Relaxed structures from a DFT study of Si on Hf's site next to interstitial O in HfO2 (P21/c); at a 3-fold site of O

They can include metastable forms, forms that only their symmetry keeps from distorting, and reference structures, such as a clean host or a free molecule. Many lattices were held, and may come from another functional. Learned potentials proposed many of the starting structures, and made any amorphous part.

A supercell with the defect (31 Hf, 65 O and 1 Si atoms, charge +1, net moment 1 μB), relaxed in r2SCAN:
97
Lattice="1.7293 0 -10.4475 9.3624 0 5.2101 -5.1136 -10.3633 0.0068" pbc="T T T"
O -1.327 -8.64 -9.66
Hf 0.393 -2.379 -9.351
Hf -2.493 -10.134 -8.913
O -0.773 -6.053 -8.632
O 4.33 -0.858 -8.612
O 1.082 -9.027 -8.065
O 1.06 -3.845 -7.947
O 1.537 -6.506 -7.77
O 1.473 -1.322 -7.73
O -1.783 -9.489 -7.037
O 3.365 -4.311 -7.042
Hf 5.076 -5.383 -6.761
Hf -0.034 -5.386 -6.741
Hf 5.09 -0.154 -6.7
Hf 2.159 -7.919 -6.433
Hf 2.203 -2.806 -6.31
Hf 7.334 -2.833 -6.317
O 3.923 -6.904 -5.998
O -1.246 -6.849 -5.999
O 3.944 -1.707 -6.007
O 0.547 -8.874 -5.598
O 5.701 -9.068 -5.333
O 0.624 -3.903 -5.337
O 5.74 -3.869 -5.331
O 1.138 -6.389 -5.15
O 6.253 -6.385 -5.124
O 1.127 -1.266 -5.097
O 6.158 -1.024 -4.813
O 8.071 -3.49 -4.452
O 2.672 -9.579 -4.442
O -2.152 -8.688 -4.429
O 2.934 -3.468 -4.434
Hf -0.396 -7.635 -4.189
O 2.74 -8.271 -4.098
Hf 4.775 -7.468 -4.123
Hf -0.446 -2.386 -4.099
Hf 4.644 -2.366 -4.117
Hf -3.354 -10.156 -3.685
Hf 1.77 -4.964 -3.716
Hf 6.886 -4.93 -3.689
O -1.632 -6.101 -3.41
O 3.526 -6.005 -3.437
O 3.442 -0.934 -3.351
O 8.362 -1.061 -3.279
Si 6.796 -0.209 -3.294
O 0.348 -9.294 -2.941
O 5.242 -9.025 -2.745
O 0.207 -3.882 -2.718
O 5.302 -3.834 -2.693
O 0.668 -6.618 -2.544
O 5.822 -6.503 -2.507
O 0.666 -1.341 -2.477
O 5.85 -1.353 -2.408
O 2.413 -9.698 -1.878
O -2.593 -9.471 -1.813
O 2.489 -4.34 -1.785
O 7.636 -4.278 -1.817
Hf -0.872 -5.432 -1.554
Hf 4.217 -5.394 -1.518
Hf 4.188 -0.233 -1.508
Hf 9.343 -0.248 -1.491
Hf 1.367 -8.064 -1.189
Hf 6.437 -7.985 -1.076
Hf 1.321 -2.813 -1.072
Hf 6.448 -2.852 -1.008
O 3.069 -6.976 -0.872
O -2.094 -6.888 -0.816
O 3.036 -1.726 -0.769
O 8.146 -1.714 -0.722
O -0.232 -9.083 -0.227
O 4.865 -9.126 -0.114
O -0.262 -3.912 -0.111
O 4.871 -3.948 -0.082
O 5.337 -6.461 0.109
O 0.26 -6.438 0.063
O 0.228 -1.241 0.128
O 5.33 -1.267 0.164
O 2.092 -8.702 0.72
O 2.062 -3.457 0.819
O 7.205 -3.502 0.829
Hf -1.329 -7.54 1.032
Hf 3.772 -7.573 1.07
Hf 3.771 -2.365 1.141
Hf 0.906 -10.147 1.509
Hf 0.881 -4.961 1.494
Hf 6.017 -5.008 1.533
O 2.593 -6.074 1.795
O 7.699 -0.91 1.857
O 4.443 -9.038 2.489
O 4.446 -3.855 2.511
O 4.908 -6.52 2.717
O 4.902 -1.317 2.826
O 1.662 -9.413 3.377
O 6.772 -4.298 3.405
Hf 8.451 -0.204 3.7
Hf 5.565 -7.987 4.109
O 7.252 -1.661 4.475

A supercell with the defect (31 Hf, 65 O and 1 Si atoms, charge +1, net moment 1 μB), relaxed in HSE06:
97
Lattice="1.7293 0 -10.4475 9.3624 0 5.2101 -5.1136 -10.3633 0.0068" pbc="T T T"
O -1.319 -8.656 -9.684
Hf -2.491 -10.131 -8.913
O -0.787 -6.067 -8.616
O 4.318 -0.871 -8.589
O 1.094 -9.016 -8.079
O 1.069 -3.842 -7.955
O 1.524 -6.492 -7.775
O 1.464 -1.317 -7.718
O -1.77 -9.468 -7.057
O 3.377 -4.289 -7.065
Hf 5.069 -5.381 -6.769
Hf -0.043 -5.382 -6.741
Hf 5.084 -0.15 -6.695
Hf 2.154 -7.902 -6.461
Hf 2.207 -2.806 -6.31
Hf 7.346 -2.844 -6.327
O 3.911 -6.888 -5.986
O -1.255 -6.834 -5.985
O 3.934 -1.685 -5.984
O 8.973 -1.653 -5.959
O 0.564 -8.865 -5.613
O 5.709 -9.059 -5.343
O 0.636 -3.899 -5.345
O 5.751 -3.859 -5.344
O 1.133 -6.39 -5.152
O 6.244 -6.379 -5.121
O 1.116 -1.27 -5.086
O 6.149 -1.015 -4.783
O -2.138 -8.71 -4.453
O 2.948 -3.485 -4.455
O 8.085 -3.514 -4.479
O 2.696 -9.579 -4.417
Hf -0.393 -7.641 -4.199
O 2.749 -8.308 -4.107
Hf 4.784 -7.455 -4.128
Hf -0.451 -2.385 -4.092
Hf 4.641 -2.362 -4.116
Hf 9.738 -2.37 -4.133
Hf -3.349 -10.156 -3.688
Hf 1.779 -4.962 -3.723
Hf 6.891 -4.923 -3.692
O -1.639 -6.12 -3.399
O 3.519 -6.021 -3.424
O 8.349 -1.092 -3.25
O 3.43 -0.953 -3.329
Si 6.792 -0.226 -3.276
O 0.357 -9.302 -2.944
O 5.254 -9.019 -2.757
O 0.22 -3.89 -2.727
O 5.314 -3.835 -2.704
O 0.662 -6.629 -2.545
O 5.815 -6.498 -2.504
O 0.652 -1.341 -2.467
O 5.836 -1.352 -2.384
O 2.415 -9.697 -1.882
O -2.583 -9.453 -1.836
O 2.502 -4.319 -1.806
O 7.647 -4.259 -1.834
Hf -0.871 -5.436 -1.562
Hf 4.212 -5.394 -1.522
Hf 9.332 -0.26 -1.488
Hf 4.18 -0.233 -1.503
Hf 1.367 -8.07 -1.189
Hf 6.44 -7.986 -1.078
Hf 1.323 -2.814 -1.072
Hf 6.455 -2.854 -1.004
O 3.056 -6.964 -0.858
O -2.106 -6.872 -0.805
O 3.02 -1.703 -0.743
O 8.134 -1.699 -0.688
O -0.226 -9.082 -0.235
O 4.875 -9.128 -0.124
O 4.886 -3.95 -0.093
O -0.247 -3.911 -0.121
O 5.326 -6.467 0.112
O 0.245 -6.437 0.065
O 0.21 -1.237 0.139
O 5.317 -1.268 0.181
O 2.098 -8.716 0.71
O 2.076 -3.472 0.798
O 7.218 -3.522 0.814
Hf -1.34 -7.535 1.025
Hf 3.765 -7.574 1.067
Hf 3.764 -2.36 1.145
Hf 0.911 -10.147 1.513
Hf 0.88 -4.954 1.488
Hf 6.023 -5.014 1.528
O 2.58 -6.088 1.807
O 7.685 -0.925 1.882
O 4.452 -9.042 2.479
O 4.46 -3.859 2.499
O 4.895 -6.52 2.719
O 4.886 -1.316 2.842
O 1.66 -9.404 3.376
O 6.786 -4.291 3.381
Hf 8.443 -0.206 3.705
Hf 5.569 -7.989 4.101

A supercell with the defect (31 Hf, 65 O and 1 Si atoms, charge +1, net moment 1 μB), relaxed in PBEsol:
97
Lattice="1.7293 0 -10.4475 9.3624 0 5.2101 -5.1136 -10.3633 0.0068" pbc="T T T"
O -1.326 -8.638 -9.656
Hf 0.399 -2.378 -9.354
Hf -2.494 -10.131 -8.914
O -0.772 -6.05 -8.633
O 4.33 -0.857 -8.614
O 1.081 -9.028 -8.057
O 1.061 -3.846 -7.944
O 1.537 -6.511 -7.767
O 1.474 -1.325 -7.733
O -1.783 -9.496 -7.034
O 3.365 -4.315 -7.04
Hf 5.079 -5.39 -6.759
Hf -0.031 -5.393 -6.741
Hf 5.092 -0.162 -6.701
Hf 2.158 -7.93 -6.423
Hf 2.201 -2.813 -6.311
Hf 7.329 -2.836 -6.316
O -1.246 -6.854 -6.001
O 3.925 -6.909 -6
O 3.943 -1.714 -6.009
O 0.535 -8.879 -5.592
O 5.703 -9.072 -5.33
O 0.624 -3.906 -5.334
O 5.74 -3.874 -5.328
O 1.136 -6.391 -5.148
O 6.253 -6.386 -5.125
O 1.126 -1.265 -5.1
O 6.155 -1.028 -4.83
O 2.659 -9.565 -4.459
O -2.156 -8.681 -4.425
O 2.933 -3.466 -4.433
O 8.07 -3.484 -4.447
Hf -0.398 -7.627 -4.184
O 2.736 -8.253 -4.097
Hf 4.774 -7.469 -4.122
Hf -0.444 -2.381 -4.1
Hf 4.646 -2.363 -4.117
Hf -3.357 -10.151 -3.684
Hf 1.767 -4.959 -3.714
Hf 6.883 -4.927 -3.689
O -1.633 -6.095 -3.41
O 3.525 -6.004 -3.437
O 3.442 -0.929 -3.354
O 8.372 -1.052 -3.288
Si 6.796 -0.195 -3.303
O 0.344 -9.285 -2.933
O 5.246 -9.025 -2.74
O 0.207 -3.878 -2.715
O 5.302 -3.834 -2.69
O 0.665 -6.614 -2.542
O 5.823 -6.504 -2.507
O 0.666 -1.341 -2.479
O 5.847 -1.357 -2.417
O 2.419 -9.693 -1.877
O -2.593 -9.474 -1.809
O 2.49 -4.341 -1.785
O 7.636 -4.284 -1.815
Hf -0.871 -5.435 -1.551
Hf 4.22 -5.399 -1.517
Hf 9.349 -0.25 -1.491
Hf 4.19 -0.237 -1.507
Hf 1.365 -8.066 -1.189
Hf 6.435 -7.991 -1.076
Hf 1.319 -2.818 -1.073
Hf 6.446 -2.856 -1.012
O 3.067 -6.974 -0.868
O -2.094 -6.891 -0.816
O 3.036 -1.73 -0.77
O 8.147 -1.717 -0.732
O -0.231 -9.085 -0.219
O 4.865 -9.127 -0.111
O -0.262 -3.914 -0.108
O 4.871 -3.949 -0.079
O 5.337 -6.46 0.108
O 0.259 -6.438 0.065
O 0.229 -1.241 0.125
O 5.331 -1.266 0.157
O 2.094 -8.698 0.719
O 2.064 -3.456 0.818
O 7.206 -3.497 0.829
Hf -1.325 -7.537 1.036
Hf 3.775 -7.568 1.072
Hf 3.775 -2.361 1.141
Hf 0.904 -10.141 1.505
Hf 0.88 -4.958 1.497
Hf 6.014 -5.002 1.533
O 2.594 -6.072 1.796
O 7.701 -0.906 1.85
O 4.444 -9.037 2.492
O 4.446 -3.854 2.514
O 4.909 -6.521 2.716
O 4.904 -1.32 2.816
O 1.666 -9.415 3.372
O 6.771 -4.3 3.408
Hf 8.454 -0.209 3.698
Hf 5.562 -7.992 4.111
O 7.254 -1.666 4.47

A supercell with the defect (31 Hf, 65 O and 1 Si atoms, charge +1, net moment 1 μB), relaxed in RPBE:
97
Lattice="1.7293 0 -10.4475 9.3624 0 5.2101 -5.1136 -10.3633 0.0068" pbc="T T T"
O -1.347 -8.605 -9.622
Hf 0.403 -2.381 -9.356
Hf -2.492 -10.137 -8.913
O -0.749 -6.023 -8.666
O 4.356 -0.827 -8.652
O 1.065 -9.032 -8.056
O 1.048 -3.845 -7.94
O 1.553 -6.521 -7.782
O 1.493 -1.329 -7.742
O -1.801 -9.53 -7
O 3.337 -4.357 -7.002
Hf 5.075 -5.393 -6.752
Hf -0.026 -5.391 -6.745
Hf 5.099 -0.163 -6.709
Hf 2.156 -7.937 -6.43
Hf 2.203 -2.809 -6.31
Hf 7.317 -2.823 -6.305
O 3.935 -6.951 -6.012
O -1.227 -6.879 -6.028
O 3.973 -1.749 -6.047
O 0.536 -8.89 -5.582
O 5.69 -9.081 -5.321
O 0.613 -3.914 -5.328
O 5.722 -3.885 -5.316
O 1.157 -6.394 -5.157
O 6.264 -6.389 -5.13
O 1.144 -1.264 -5.109
O 6.187 -1.03 -4.851
O 2.657 -9.502 -4.434
O -2.173 -8.653 -4.389
O 8.047 -3.456 -4.416
O 2.91 -3.43 -4.396
Hf -0.4 -7.628 -4.182
Hf 4.774 -7.478 -4.115
Hf -0.44 -2.388 -4.104
Hf 4.653 -2.368 -4.12
O 2.721 -8.205 -3.976
Hf -3.36 -10.156 -3.682
Hf 1.769 -4.966 -3.712
Hf 6.881 -4.935 -3.686
O 3.562 -5.953 -3.47
O -1.617 -6.066 -3.438
O 3.462 -0.901 -3.39
O 8.386 -1.027 -3.313
Si 6.809 -0.199 -3.311
O 0.339 -9.289 -2.937
O 5.232 -9.03 -2.73
O 0.196 -3.874 -2.709
O 5.289 -3.831 -2.678
O 0.675 -6.61 -2.552
O 5.841 -6.513 -2.51
O 0.684 -1.344 -2.487
O 5.863 -1.368 -2.44
O 2.397 -9.729 -1.844
O -2.616 -9.508 -1.774
O 7.618 -4.316 -1.784
O 2.462 -4.382 -1.745
Hf -0.871 -5.426 -1.552
Hf 4.223 -5.391 -1.515
Hf 4.197 -0.234 -1.518
Hf 9.353 -0.249 -1.494
Hf 1.371 -8.061 -1.199
Hf 6.435 -7.991 -1.073
Hf 1.32 -2.813 -1.072
Hf 6.445 -2.853 -1.009
O 3.098 -7.008 -0.908
O -2.074 -6.919 -0.849
O 3.065 -1.767 -0.809
O 8.172 -1.753 -0.762
O -0.243 -9.084 -0.221
O 4.852 -9.132 -0.102
O -0.278 -3.917 -0.103
O 4.854 -3.95 -0.066
O 5.353 -6.455 0.105
O 0.281 -6.437 0.051
O 5.348 -1.264 0.14
O 0.247 -1.241 0.115
O 2.076 -8.67 0.737
O 7.183 -3.468 0.862
O 2.04 -3.423 0.855
Hf -1.32 -7.543 1.027
Hf 3.778 -7.572 1.069
Hf 3.781 -2.368 1.136
Hf 0.904 -10.145 1.498
Hf 0.88 -4.965 1.494
Hf 6.01 -5.002 1.542
O 2.612 -6.049 1.77
O 7.725 -0.88 1.814
O 4.429 -9.032 2.499
O 4.423 -3.851 2.529
O 4.92 -6.524 2.713
O 4.925 -1.32 2.801
O 1.651 -9.439 3.383
O 6.75 -4.317 3.442
Hf 8.457 -0.205 3.693
Hf 5.559 -7.989 4.115
O 7.268 -1.682 4.445
